Relaxed structures from a DFT study of interstitial H near the interface of SiO2 on Si0.75Ge0.25(110) strained to Si

They can include metastable forms and reference structures, such as a clean host or a free molecule. Learned potentials proposed many of the starting structures, and made any amorphous part.

A periodic cell (Ge48H13O146Si256, charge +1), relaxed in HSE06:
463
Lattice="10.8886 11.5491 0 -10.8886 11.5491 0 -0.1192 0.8476 31.2664" pbc="T T T"
Si 1.503 4.106 0.546
Si -2.923 6.089 0.635
Si -9.406 11.866 0.649
Si 1.497 11.87 0.638
Si 1.513 15.641 0.551
Si 2.868 6.045 0.67
Si 1.466 7.904 0.661
Si -8.166 9.882 0.731
Si 2.729 9.883 0.725
Si -2.955 13.734 0.653
Si 7.942 13.721 0.65
Si -2.928 17.633 0.673
Si 2.864 17.58 0.691
Si 1.466 19.443 0.693
Si -4.183 8.043 0.842
Si -2.823 9.947 0.801
Si 8.066 9.921 0.84
Si 2.904 13.747 0.79
Si -8.004 13.757 0.779
Si 6.687 15.691 0.845
Si 6.697 8.032 0.874
Si -4.256 11.784 0.85
Si 6.644 11.773 0.857
Si -4.212 15.694 0.86
Si -0.001 0.314 2.528
Si -1.39 2.215 2.469
Si 0.018 4.134 2.459
Si -1.398 6.032 2.469
Si -0.001 11.855 2.512
Si -1.392 13.756 2.467
Si 0.022 15.669 2.459
Si -1.393 17.568 2.487
Ge 0.015 7.956 2.577
Si -1.354 9.929 2.615
Ge 0.007 19.499 2.595
Si -1.342 21.481 2.635
Si 4.012 6.048 2.715
Si -6.895 9.907 2.709
Si 3.983 9.911 2.712
Si 4.032 17.598 2.721
Ge -5.491 7.997 2.799
Ge 5.375 7.995 2.816
Si -5.542 11.804 2.779
Si 5.352 11.793 2.785
Si -6.854 13.727 2.791
Si 4.054 13.729 2.797
Ge -5.502 15.676 2.825
Ge 5.409 15.674 2.821
Si 1.279 4.166 4.492
Si -2.687 6.049 4.497
Si 1.23 11.823 4.546
Si -2.732 13.745 4.468
Si 8.16 13.749 4.47
Si 1.288 15.71 4.49
Si -2.693 17.592 4.506
Si 2.66 6.052 4.608
Si 1.295 7.949 4.618
Ge -8.243 9.907 4.647
Ge -2.704 9.909 4.6
Ge 8.18 9.908 4.61
Si -9.653 11.822 4.556
Si -4.107 11.842 4.615
Si 6.785 11.845 4.62
Ge 2.613 13.747 4.65
Si 2.67 17.596 4.608
Si 1.306 19.493 4.624
Si -4.062 7.949 4.677
Si 6.823 7.946 4.681
Ge 2.64 9.908 4.651
Ge -8.282 13.754 4.652
Si -4.037 15.678 4.666
Si 6.86 15.685 4.669
Si -0.041 0.244 6.517
Ge -1.425 2.17 6.483
Ge -0.024 4.154 6.497
Si 4.079 6.045 6.503
Si -1.393 6.093 6.466
Si -0.041 11.795 6.512
Ge -1.427 13.719 6.482
Ge -0.021 15.699 6.494
Si -1.392 17.638 6.469
Si 4.083 17.594 6.506
Si -5.455 7.974 6.572
Si -0.03 7.984 6.553
Si 5.431 7.974 6.577
Si -6.802 9.901 6.569
Si -1.379 9.892 6.581
Si 4.084 9.902 6.57
Si -5.429 11.81 6.559
Si 5.459 11.809 6.562
Ge -6.812 13.758 6.594
Ge 4.078 13.759 6.595
Si -5.422 15.697 6.559
Si 5.47 15.697 6.559
Si -0.029 19.529 6.555
Si -1.376 21.438 6.585
Ge -2.767 6.066 8.422
Ge -2.767 17.614 8.425
Si 1.334 4.11 8.479
Ge 2.715 6.055 8.472
Si -4.142 8.011 8.524
Si 1.336 8.002 8.475
Si 6.746 8.009 8.527
Si -8.15 9.875 8.502
Si -2.745 9.901 8.495
Si 2.738 9.876 8.503
Si 8.143 9.899 8.498
Ge -9.543 11.818 8.474
Si -4.098 11.818 8.488
Ge 1.345 11.819 8.471
Si 6.792 11.817 8.49
Si -2.766 13.741 8.469
Si 8.123 13.74 8.469
Si -8.189 13.773 8.532
Si 2.701 13.772 8.533
Si -4.116 15.653 8.493
Si 1.335 15.658 8.48
Si 6.774 15.653 8.493
Ge 2.716 17.602 8.473
Si 1.338 19.549 8.476
Si -1.4 2.189 10.39
Si -0.012 4.086 10.406
Ge -1.342 6.066 10.394
Si 4.077 6.09 10.427
Si 0.018 8.026 10.428
Si -1.377 9.903 10.409
Ge -5.485 11.816 10.442
Si -0.037 11.822 10.436
Ge 5.403 11.815 10.444
Si -1.4 13.738 10.392
Si -0.012 15.634 10.407
Ge -1.342 17.614 10.397
Si 4.078 17.638 10.428
Si 0.018 19.574 10.429
Si -1.376 21.451 10.411
Si -0.037 23.37 10.437
Si -5.46 7.989 10.477
Si 5.429 7.989 10.48
Si -6.855 9.863 10.468
Si 4.034 9.862 10.47
Si -6.879 13.753 10.464
Si 4.01 13.752 10.465
Ge -5.474 15.675 10.457
Ge 5.415 15.675 10.457
Si 1.319 4.103 12.345
Ge 2.675 6.069 12.348
Si -2.755 13.744 12.318
Si 8.133 13.744 12.315
Si 1.319 15.651 12.347
Ge 2.675 17.617 12.349
Ge -2.753 6.057 12.379
Si -4.144 7.996 12.43
Si 1.308 8.026 12.402
Si 6.744 7.995 12.435
Si -8.181 9.903 12.414
Ge -2.726 9.903 12.383
Si 2.708 9.903 12.416
Ge 8.162 9.902 12.384
Si -9.544 11.806 12.353
Si -4.112 11.839 12.398
Si 1.345 11.806 12.353
Si 6.776 11.838 12.399
Si -8.213 13.737 12.39
Si 2.677 13.737 12.391
Si -4.105 15.645 12.407
Si 6.785 15.645 12.407
Ge -2.753 17.605 12.382
Si 1.309 19.574 12.402
Ge -1.364 2.219 14.243
Si 0.011 4.157 14.288
Si -1.355 6.068 14.3
Ge 4.102 6.069 14.326
Si -0.026 7.983 14.348
Si -5.469 11.828 14.317
Ge 0.02 11.782 14.343
Si 5.42 11.827 14.32
Si -6.832 13.722 14.293
Si 4.059 13.722 14.294
Ge -1.366 13.767 14.251
Si -5.465 15.622 14.319
Si 5.425 15.622 14.32
Si 0.012 15.704 14.293
Si -1.354 17.615 14.303
Ge 4.103 17.617 14.326
Si -0.025 19.531 14.347
Ge 0.018 23.331 14.342
Si -5.462 8.038 14.386
Si 5.427 8.037 14.393
Si -6.855 9.924 14.382
Si -1.402 9.866 14.371
Si 4.033 9.922 14.385
Si -1.401 21.413 14.371
Si 1.463 4.102 16.142
Si 1.465 15.65 16.146
Ge -2.812 6.06 16.186
Si -4.135 11.826 16.249
Si 6.759 11.827 16.248
Si -8.108 13.721 16.249
Si -4.145 15.64 16.247
Si 6.745 15.641 16.25
Ge -2.81 17.608 16.189
Si 2.731 6.039 16.262
Si -2.812 9.911 16.254
Si 8.077 9.908 16.252
Si -9.529 11.851 16.327
Si 1.363 11.854 16.327
Ge -2.687 13.744 16.272
Si 2.785 13.721 16.252
Ge 8.203 13.744 16.26
Si 2.735 17.586 16.263
Si -4.199 8.023 16.38
Ge 1.306 7.975 16.358
Si 6.69 8.02 16.39
Si -8.176 9.927 16.367
Si 2.712 9.926 16.37
Ge 1.311 19.522 16.354
Si -1.368 5.944 18.039
Si -1.365 17.491 18.043
Si 0.192 4.201 18.056
Si 0.197 15.75 18.063
Si -1.215 2.332 18.165
Si 4.043 5.983 18.197
Si -0.229 7.981 18.244
Si -1.475 9.982 18.16
Si -5.441 11.795 18.205
Si -0.027 11.821 18.247
Si 5.457 11.793 18.206
Si -6.77 13.732 18.195
Si 4.125 13.729 18.199
Si -1.214 13.884 18.179
Si -5.437 15.655 18.211
Si 5.454 15.654 18.218
Si 4.046 17.533 18.2
Si -0.225 19.529 18.237
Si -1.477 21.524 18.158
Si -0.032 23.366 18.248
Si -5.602 7.949 18.358
Si 5.284 7.944 18.372
Si -6.895 9.975 18.376
Si 4 9.978 18.375
O -2.281 5.5 19.343
H -7.692 13.728 19.369
H 3.203 13.722 19.372
O -2.228 14.313 19.409
O 8.646 14.3 19.384
O -2.277 17.057 19.351
O 1.043 4.346 19.475
O -4.46 11.736 19.527
O 6.431 11.719 19.535
O 1.05 15.896 19.481
O 3.123 5.958 19.559
O -2.348 10.139 19.553
O 8.531 10.107 19.551
O -10.041 11.591 19.622
O 0.855 11.592 19.617
O -4.487 15.649 19.564
O 6.4 15.648 19.574
O 3.126 17.513 19.561
O -4.778 7.694 19.784
O 6.087 7.677 19.811
O -7.781 10.268 19.752
O 3.128 10.292 19.752
Si -2.913 4.126 19.92
Si -2.917 15.685 19.927
Si 1.916 5.335 20.417
Si 1.922 16.887 20.423
Si 0.291 7.93 20.52
Si -3.457 10.881 20.454
Si 7.43 10.854 20.455
Si 0.281 19.472 20.514
Si -9.13 10.652 20.572
Si 1.772 10.661 20.571
O 1.035 6.559 20.991
O 1.087 9.262 20.987
O 1.034 18.111 20.991
O 1.052 20.815 21.009
H -1.023 7.957 21.188
H -1.037 19.484 21.178
Si -4.753 8.205 21.31
Si 6.108 8.195 21.334
O -4.217 9.728 21.295
O 6.668 9.711 21.31
O -2.611 4.136 21.482
O -2.811 11.92 21.509
O 8.095 11.88 21.513
O -2.652 15.716 21.496
O 2.492 4.503 21.665
O 2.496 16.068 21.679
O 1.948 11.476 21.947
O -6.229 8.23 21.99
O 4.628 8.24 22.006
O -8.954 11.456 21.958
O -3.874 7.233 22.283
O -3.919 18.776 22.332
O -7.805 13.648 22.595
O 3.087 13.658 22.589
O -5.946 15.519 22.58
O 4.952 15.524 22.566
Si -7.542 15.236 22.733
Si 3.357 15.242 22.735
Si -2.162 4.604 22.935
O -1.694 6.159 23.017
Si -3.184 12.39 23.006
Si 7.706 12.385 22.994
O -4.279 13.567 23.03
O 6.626 13.571 22.98
Si -2.189 16.161 22.951
O -1.727 17.719 23.063
Si -8.813 12.524 23.159
Si 2.07 12.539 23.153
O -0.93 3.71 23.449
O -0.945 15.277 23.444
Si -2.771 7.28 23.483
Si -2.808 18.832 23.524
Si -6.402 8.342 23.593
Si 4.436 8.354 23.607
O 0.702 13.259 23.639
Si -4.816 14.965 23.611
Si 6.091 14.963 23.581
O 0.699 1.674 23.652
O -2.441 8.869 23.665
O -2.478 20.425 23.683
O -3.521 4.382 23.808
O -3.856 11.163 23.777
O 7.01 11.181 23.789
O -1.854 12.828 23.783
O 9.036 12.808 23.78
O -3.54 15.938 23.837
O -7.636 9.295 23.967
O 3.202 9.299 23.981
Si -0.685 2.29 24.179
O 4.106 6.886 24.219
O -5.033 8.919 24.244
Si -0.686 13.855 24.174
O 4.156 18.42 24.202
H 0.41 21.175 24.159
O 2.924 4.063 24.26
O 5.812 8.936 24.257
O 2.956 15.61 24.27
Si -3.631 9.716 24.407
Si 7.213 9.728 24.404
O -8.226 11.756 24.461
O 2.663 11.787 24.464
H 0.366 9.206 24.776
O 0.774 10.069 24.824
O -3.054 6.854 25.042
Si -8.471 10.238 24.977
Si 2.368 10.276 24.964
O 5.357 14.793 25.024
O 0.844 21.404 24.981
O -5.566 14.824 25.051
O -3.065 18.435 25.109
Si 3.924 15.34 25.548
Si -7.011 15.359 25.551
Si 3.594 6.709 25.747
Si 3.661 18.233 25.732
O -0.78 2.539 25.787
O -0.779 14.127 25.779
O 2.054 18.466 25.836
O 1.994 6.967 25.857
O -3.274 9.94 25.965
O 7.581 9.945 25.97
O -0.604 7.159 26.138
O -0.572 18.687 26.122
O -1.826 4.891 26.344
O 3.991 5.244 26.302
Si -2.085 6.486 26.286
O 4.067 16.774 26.293
Si -2.054 18.048 26.31
O -1.857 16.46 26.405
O -7.985 10.025 26.511
O 2.845 10.025 26.5
H -4.236 12.261 26.467
H 6.693 12.294 26.548
O 3.282 14.239 26.52
O -7.664 14.251 26.513
O -6.494 7.838 26.577
O 4.354 7.851 26.59
Si 0.799 7.043 26.939
Si 0.848 18.552 26.883
Si -1.43 3.452 26.954
Si -4.101 10.902 26.987
Si 6.738 10.901 26.98
Si -1.427 15 26.971
O -5.545 10.254 27.214
O 5.279 10.299 27.16
Si -6.784 9.262 27.282
Si 4.05 9.283 27.276
O -2.765 7.046 27.635
O -2.754 14.357 27.649
O 8.137 14.352 27.644
O -2.61 18.717 27.724
O -9.509 12.855 27.829
O 1.404 12.859 27.807
O 0.877 5.766 27.896
O 1.008 8.307 27.906
Si 2.676 13.835 27.946
O 0.902 17.311 27.885
O 1.013 19.829 27.868
Si -8.237 13.849 27.952
O -0.406 3.588 28.205
O -0.395 15.15 28.208
H -1.732 20.167 28.275
O 7.467 10.791 28.437
O -3.38 10.922 28.429
O 9.862 11.974 28.545
O -0.992 12.046 28.565
O 2.165 3.635 28.726
O -1.195 9.45 28.726
O 2.196 15.184 28.709
O -1.211 20.92 28.67
Si 0.787 4.473 28.828
O -7.039 8.869 28.837
O 3.875 8.91 28.844
O 3.772 13.05 28.842
O -7.125 13.073 28.833
Si 0.817 16.013 28.821
O -3.485 4.965 28.943
O -3.48 16.551 28.853
Si -3.461 6.563 29.002
Si -10.353 12.132 28.982
Si 0.568 12.129 28.976
Si -3.432 14.947 28.996
Si 7.465 14.921 29.008
Si -3.449 18.131 29.02
O -4.973 7.14 29.094
Si 0.363 9.194 29.073
O 1.131 10.619 29.14
Si -1.939 10.839 29.097
Si 8.881 10.85 29.122
O 5.942 14.414 29.092
O -4.96 14.464 29.1
O -4.945 18.736 29.057
Si 0.467 20.682 29.073
O 1.067 22.151 29.109
Si 4.777 8.01 29.847
Si -6.126 7.986 29.855
Si 4.816 13.627 29.927
Si -6.082 13.654 29.922
O -2.575 7 30.297
O -2.583 14.542 30.322
O 8.315 14.461 30.321
O -2.575 18.561 30.322
O 0.546 4.867 30.376
O -10.269 12.833 30.424
O 0.689 12.881 30.404
O 0.579 16.425 30.365
O 0.483 8.529 30.535
O 0.477 20.06 30.534
O 3.802 6.999 30.651
O 8.864 10.806 30.702
O -2.039 10.93 30.699
O 3.769 18.539 30.658
H -7.357 10.748 30.843
O -5.36 12.494 30.777
O 5.551 12.468 30.779
O -5.385 9.001 30.864
O 5.542 9.005 30.86
H 3.566 10.756 30.862
O -6.907 14.616 30.921
O 4.001 14.592 30.93
H -5.278 16.592 30.984
H 5.591 16.573 30.997

A periodic cell (Ge48H13O146Si256, net moment 1 μB), relaxed in HSE06:
463
Lattice="10.8886 11.5491 0 -10.8886 11.5491 0 -0.1192 0.8476 31.2664" pbc="T T T"
Si 1.51 4.097 0.559
Si -2.922 6.085 0.639
Si 1.499 11.875 0.642
Si 1.512 15.65 0.552
Si -2.925 17.635 0.641
Si 2.861 6.04 0.687
Si 1.468 7.905 0.668
Si -8.158 9.885 0.731
Si 2.729 9.886 0.727
Si -9.384 11.875 0.654
Si -2.953 13.72 0.656
Si 7.935 13.721 0.654
Si 2.862 17.595 0.681
Si 1.464 19.457 0.665
Si -2.825 9.945 0.813
Si 8.056 9.941 0.818
Si -7.983 13.758 0.797
Si 2.902 13.758 0.789
Si -4.179 8.04 0.852
Si 6.701 8.037 0.852
Si -4.26 11.777 0.869
Si 6.628 11.779 0.869
Si -4.203 15.691 0.853
Si 6.686 15.692 0.852
Si 0 0.308 2.521
Si -1.392 2.209 2.471
Si 0.016 4.127 2.464
Si -1.395 6.029 2.472
Si 0.002 11.858 2.518
Si -1.39 13.758 2.471
Si 0.018 15.678 2.459
Si -1.396 17.578 2.471
Ge 0.014 7.956 2.581
Si -1.349 9.931 2.621
Ge 0.012 19.506 2.58
Si -1.353 21.479 2.623
Si 4.024 6.049 2.722
Si -6.898 9.909 2.714
Si 3.988 9.91 2.711
Si 4.026 17.601 2.716
Ge -5.494 7.998 2.805
Ge 5.388 7.997 2.806
Si -5.543 11.802 2.797
Si 5.344 11.803 2.796
Si -6.836 13.736 2.805
Si 4.048 13.735 2.8
Ge -5.482 15.68 2.828
Ge 5.404 15.68 2.825
Si 1.282 4.166 4.494
Si -2.687 6.048 4.499
Si 1.234 11.823 4.549
Si -2.728 13.748 4.471
Si 8.159 13.748 4.471
Si 1.282 15.717 4.491
Si -2.687 17.599 4.499
Si 2.665 6.051 4.609
Si 1.298 7.947 4.619
Ge -2.703 9.91 4.604
Ge 2.642 9.907 4.649
Ge 8.184 9.91 4.606
Si -9.655 11.822 4.551
Si -4.102 11.844 4.624
Si 6.784 11.844 4.624
Si 2.667 17.601 4.605
Si 1.298 19.496 4.618
Si -4.061 7.949 4.679
Si 6.825 7.949 4.678
Ge -8.246 9.906 4.65
Ge -8.281 13.753 4.653
Ge 2.607 13.754 4.651
Si -4.027 15.685 4.672
Si 6.86 15.685 4.67
Si -0.04 0.245 6.515
Ge -1.425 2.17 6.483
Ge -0.023 4.154 6.498
Si 4.081 6.046 6.505
Si -1.392 6.093 6.466
Si -0.039 11.795 6.513
Ge -1.423 13.72 6.483
Ge -0.022 15.704 6.495
Si -1.392 17.643 6.467
Si 4.081 17.596 6.503
Si -5.455 7.975 6.573
Si -0.028 7.983 6.554
Si 5.433 7.974 6.574
Si -6.803 9.902 6.57
Si -1.376 9.892 6.583
Si 4.085 9.902 6.569
Si -5.429 11.81 6.564
Si 5.459 11.81 6.564
Ge -6.812 13.76 6.595
Ge 4.076 13.76 6.593
Si -5.419 15.698 6.56
Si 5.469 15.699 6.559
Si -0.028 19.532 6.554
Si -1.377 21.441 6.584
Ge -2.767 6.066 8.421
Ge -2.767 17.616 8.422
Si 1.335 4.11 8.481
Ge 2.716 6.055 8.472
Si -4.142 8.011 8.524
Si 1.338 8.001 8.476
Si 6.746 8.011 8.525
Si -8.149 9.876 8.502
Si -2.744 9.901 8.496
Si 2.739 9.876 8.502
Si 8.144 9.901 8.497
Ge -9.543 11.819 8.473
Si -4.097 11.818 8.49
Ge 1.346 11.819 8.471
Si 6.791 11.818 8.49
Si -2.765 13.742 8.468
Si 8.123 13.741 8.469
Si -8.187 13.773 8.533
Si 2.701 13.774 8.532
Si -4.115 15.654 8.494
Si 1.335 15.66 8.479
Si 6.773 15.654 8.493
Ge 2.716 17.604 8.471
Si 1.337 19.551 8.476
Si -1.4 2.19 10.39
Si -0.012 4.086 10.406
Ge -1.342 6.066 10.394
Si 4.078 6.09 10.427
Si 0.019 8.025 10.428
Si -1.376 9.903 10.409
Ge -5.485 11.816 10.442
Si -0.036 11.822 10.434
Ge 5.403 11.816 10.443
Si -1.399 13.739 10.389
Si -0.012 15.636 10.405
Ge -1.342 17.615 10.395
Si 4.078 17.639 10.426
Si 0.019 19.574 10.428
Si -1.377 21.452 10.41
Si -0.037 23.371 10.436
Si -5.459 7.989 10.477
Si 5.43 7.989 10.478
Si -6.855 9.863 10.469
Si 4.034 9.863 10.468
Si -6.879 13.753 10.465
Si 4.01 13.753 10.464
Ge -5.474 15.676 10.457
Ge 5.415 15.676 10.457
Si 1.319 4.103 12.346
Ge 2.675 6.069 12.348
Si -2.755 13.744 12.314
Si 8.133 13.744 12.314
Si 1.319 15.652 12.345
Ge 2.676 17.618 12.347
Ge -2.752 6.056 12.379
Si -4.144 7.995 12.43
Si 1.308 8.025 12.401
Si 6.744 7.995 12.432
Si -8.181 9.902 12.414
Ge -2.726 9.903 12.382
Si 2.708 9.902 12.413
Ge 8.162 9.902 12.384
Si -9.544 11.806 12.352
Si -4.112 11.839 12.397
Si 1.346 11.806 12.351
Si 6.776 11.838 12.398
Si -8.212 13.737 12.39
Si 2.677 13.738 12.389
Si -4.105 15.645 12.407
Si 6.784 15.645 12.407
Ge -2.752 17.605 12.38
Si 1.308 19.574 12.402
Ge -1.364 2.218 14.243
Ge -1.364 13.768 14.242
Si 0.011 4.156 14.289
Si -1.355 6.066 14.3
Ge 4.102 6.068 14.325
Si -0.026 7.982 14.347
Si -5.47 11.827 14.316
Ge 0.019 11.782 14.339
Si 5.419 11.827 14.317
Si -6.832 13.721 14.294
Si 4.058 13.722 14.293
Si -5.465 15.621 14.32
Si 5.424 15.622 14.32
Si 0.012 15.706 14.289
Si -1.355 17.616 14.302
Ge 4.102 17.618 14.325
Si -0.026 19.531 14.348
Ge 0.018 23.33 14.341
Si -5.461 8.038 14.387
Si 5.427 8.037 14.389
Si -6.856 9.922 14.382
Si -1.401 9.865 14.37
Si 4.033 9.922 14.381
Si -1.402 21.413 14.373
Si 1.462 4.1 16.144
Si 1.463 15.651 16.143
Ge -2.81 6.058 16.186
Si -4.129 11.827 16.242
Si 6.758 11.827 16.244
Si -8.108 13.72 16.249
Si 2.782 13.721 16.248
Si -4.145 15.639 16.248
Si 6.744 15.639 16.249
Ge -2.811 17.607 16.188
Si 2.73 6.037 16.261
Si -2.81 9.909 16.252
Si 8.077 9.908 16.255
Si -9.529 11.85 16.326
Si 1.362 11.852 16.323
Ge -2.684 13.744 16.26
Ge 8.204 13.744 16.262
Si 2.731 17.587 16.262
Si -4.198 8.021 16.381
Ge 1.305 7.973 16.357
Si 6.689 8.021 16.386
Si -8.177 9.925 16.367
Si 2.711 9.925 16.365
Ge 1.304 19.523 16.359
Si -1.369 5.939 18.042
Si -1.369 17.488 18.044
Si 0.195 4.199 18.061
Si 0.195 15.748 18.059
Si -1.214 2.329 18.168
Si 4.042 5.981 18.196
Si -0.231 7.978 18.242
Si -1.476 9.979 18.158
Si -5.433 11.796 18.197
Si -0.027 11.817 18.243
Si 5.453 11.795 18.199
Si -6.767 13.729 18.194
Si 4.121 13.729 18.194
Si -1.214 13.879 18.166
Si -5.437 15.653 18.214
Si 5.452 15.653 18.216
Si 4.044 17.533 18.198
Si -0.232 19.526 18.245
Si -1.482 21.526 18.166
Si -0.03 23.363 18.248
Si -5.6 7.946 18.359
Si 5.281 7.945 18.363
Si -6.886 9.977 18.368
Si 3.998 9.978 18.368
O -2.282 5.497 19.344
O -2.281 17.046 19.348
H -7.688 13.72 19.369
H 3.199 13.722 19.367
O -2.242 14.3 19.382
O 8.645 14.3 19.383
O 1.046 4.344 19.479
O -4.455 11.732 19.52
O 6.428 11.727 19.524
O 1.05 15.892 19.476
O 3.121 5.959 19.556
O -2.35 10.132 19.551
O 8.528 10.123 19.557
O -10.031 11.588 19.614
O 0.856 11.594 19.612
O -4.49 15.645 19.569
O 6.398 15.646 19.571
O 3.121 17.512 19.557
O -7.758 10.288 19.744
O 3.126 10.29 19.743
O -4.781 7.685 19.784
O 6.085 7.682 19.795
Si -2.916 4.124 19.923
Si -2.917 15.671 19.924
Si 1.918 5.336 20.422
Si 1.919 16.884 20.421
Si 0.289 7.93 20.518
Si -3.459 10.874 20.452
Si 7.419 10.866 20.458
Si 0.289 19.477 20.52
Si -9.112 10.656 20.568
Si 1.773 10.661 20.568
O 1.032 6.56 20.988
O 1.084 9.263 20.979
O 1.029 18.104 20.989
O 1.091 20.806 20.979
H -1.025 7.958 21.185
H -1.022 19.509 21.191
Si -4.752 8.194 21.313
Si 6.103 8.196 21.323
O -4.226 9.722 21.287
O 6.646 9.717 21.294
O -2.62 4.133 21.484
O -2.813 11.909 21.508
O 8.066 11.9 21.514
O -2.625 15.676 21.486
O 2.496 4.515 21.673
O 2.497 16.062 21.671
O -8.931 11.467 21.942
O 1.954 11.473 21.941
O -6.223 8.205 21.999
O 4.623 8.224 21.994
O -3.859 7.229 22.276
O -3.91 18.771 22.296
O -7.815 13.655 22.585
O 3.084 13.655 22.586
O -5.945 15.514 22.574
O 4.946 15.527 22.574
Si -7.54 15.238 22.738
Si 3.352 15.239 22.737
Si -2.164 4.6 22.937
Si -2.175 16.149 22.94
O -1.689 6.154 23.011
Si -3.189 12.38 23.007
Si 7.69 12.384 23.009
O -4.285 13.554 23.024
O 6.599 13.564 23.016
O -1.718 17.709 23.009
Si -8.82 12.528 23.152
Si 2.074 12.532 23.153
O -0.928 3.714 23.444
Si -2.76 7.279 23.483
O -0.937 15.266 23.451
Si -2.797 18.824 23.49
O 0.692 1.68 23.634
Si -6.397 8.332 23.603
Si 4.435 8.345 23.598
O 0.699 13.241 23.634
Si -4.812 14.959 23.603
Si 6.08 14.969 23.6
O -2.429 8.868 23.66
O -2.483 20.415 23.662
O -3.524 4.383 23.81
O -3.861 11.148 23.772
O 7.015 11.164 23.787
O -1.858 12.82 23.778
O 9.021 12.83 23.775
O -3.533 15.927 23.812
O -7.601 9.317 23.967
O 3.2 9.293 23.968
Si -0.687 2.292 24.178
O 4.099 6.878 24.213
O -5.011 8.884 24.243
O 5.811 8.924 24.234
Si -0.685 13.841 24.179
O 4.115 18.423 24.217
O 2.935 4.059 24.268
O 2.935 15.608 24.266
Si -3.624 9.705 24.408
Si 7.216 9.71 24.409
O -8.221 11.782 24.462
O 2.675 11.781 24.459
H 0.476 20.653 24.744
H 0.375 9.21 24.843
O 0.79 10.071 24.844
O 0.841 21.537 24.773
O -3.036 6.857 25.044
Si -8.466 10.259 24.953
Si 2.387 10.27 24.97
O -5.552 14.823 25.045
O 5.341 14.834 25.044
O -3.055 18.4 25.053
Si -6.995 15.357 25.557
Si 3.894 15.357 25.556
Si 3.609 18.256 25.749
O -0.77 2.552 25.782
Si 3.611 6.709 25.751
O -0.773 14.091 25.785
O 2.01 6.965 25.873
O 2.008 18.524 25.861
O -3.266 9.936 25.964
O 7.56 9.911 25.972
H -0.935 22.806 26.023
O -0.589 7.158 26.143
O -0.593 18.7 26.137
O -1.817 4.892 26.343
O 4.009 5.243 26.302
Si -2.07 6.485 26.291
O -1.822 16.436 26.34
O 3.997 16.791 26.306
Si -2.076 18.03 26.291
O -7.999 10.024 26.491
O 2.883 10.023 26.497
H -4.203 12.265 26.47
H 6.66 12.258 26.47
O -7.634 14.249 26.524
O 3.261 14.244 26.521
O -6.509 7.845 26.583
O 4.381 7.852 26.578
Si 0.811 18.599 26.943
Si -1.419 3.452 26.96
Si 0.812 7.048 26.951
Si -4.098 10.899 26.982
Si 6.765 10.898 26.996
Si -1.42 14.998 26.959
O -5.555 10.271 27.172
O 5.309 10.283 27.228
Si -6.796 9.278 27.276
Si 4.078 9.274 27.288
O -2.753 7.045 27.64
O -2.745 14.361 27.649
O 8.143 14.364 27.646
O -2.748 18.591 27.644
O -9.5 12.871 27.826
O 1.393 12.866 27.819
O 0.888 5.787 27.927
O 1.009 8.328 27.9
O 0.897 17.333 27.912
O 1.005 19.875 27.897
Si -8.228 13.849 27.958
Si 2.663 13.845 27.954
O -0.394 3.606 28.204
O -0.393 15.157 28.201
O -3.388 10.899 28.432
O 7.502 10.911 28.431
O -1.004 12.042 28.573
O 9.882 12.059 28.607
O 2.187 3.65 28.72
O -1.195 9.447 28.739
O 2.188 15.195 28.714
O -1.196 21.005 28.732
Si 0.804 4.475 28.836
O -7.011 8.899 28.838
O 3.854 8.871 28.844
O -7.126 13.066 28.847
O 3.763 13.064 28.847
Si 0.808 16.026 28.828
O -3.497 4.966 28.942
O -3.493 16.514 28.946
Si -3.458 6.562 29.003
Si -10.33 12.139 28.997
Si 0.556 12.134 28.986
Si -3.419 14.918 29.014
Si 7.469 14.92 29.011
Si -3.458 18.11 29.005
O -4.964 7.152 29.093
Si 0.366 9.199 29.079
Si -1.947 10.832 29.104
Si 8.939 10.837 29.11
O -4.941 14.409 29.106
O 5.948 14.409 29.103
O -4.967 18.695 29.092
Si 0.365 20.752 29.074
O 1.125 22.179 29.148
O 1.125 10.627 29.152
Si -6.118 8 29.852
Si 4.765 7.987 29.855
Si -6.078 13.636 29.934
Si 4.811 13.635 29.933
O -2.573 6.994 30.303
O -2.57 14.48 30.334
O 8.318 14.483 30.332
O -2.576 18.546 30.305
O 0.56 4.856 30.388
O -10.198 12.888 30.425
O 0.676 12.884 30.416
O 0.565 16.412 30.379
O 0.493 8.526 30.538
O 0.49 20.08 30.534
O 3.783 6.985 30.666
O -2.05 10.926 30.706
O 8.832 10.912 30.712
O 3.778 18.551 30.655
O -5.37 12.476 30.805
O 5.518 12.477 30.805
O -5.372 9.004 30.871
O 5.51 8.998 30.868
H -7.327 10.756 30.864
H 3.561 10.754 30.86
O -6.893 14.611 30.932
O 3.995 14.613 30.928
H -5.3 16.577 31.007
H 5.589 16.581 31.005
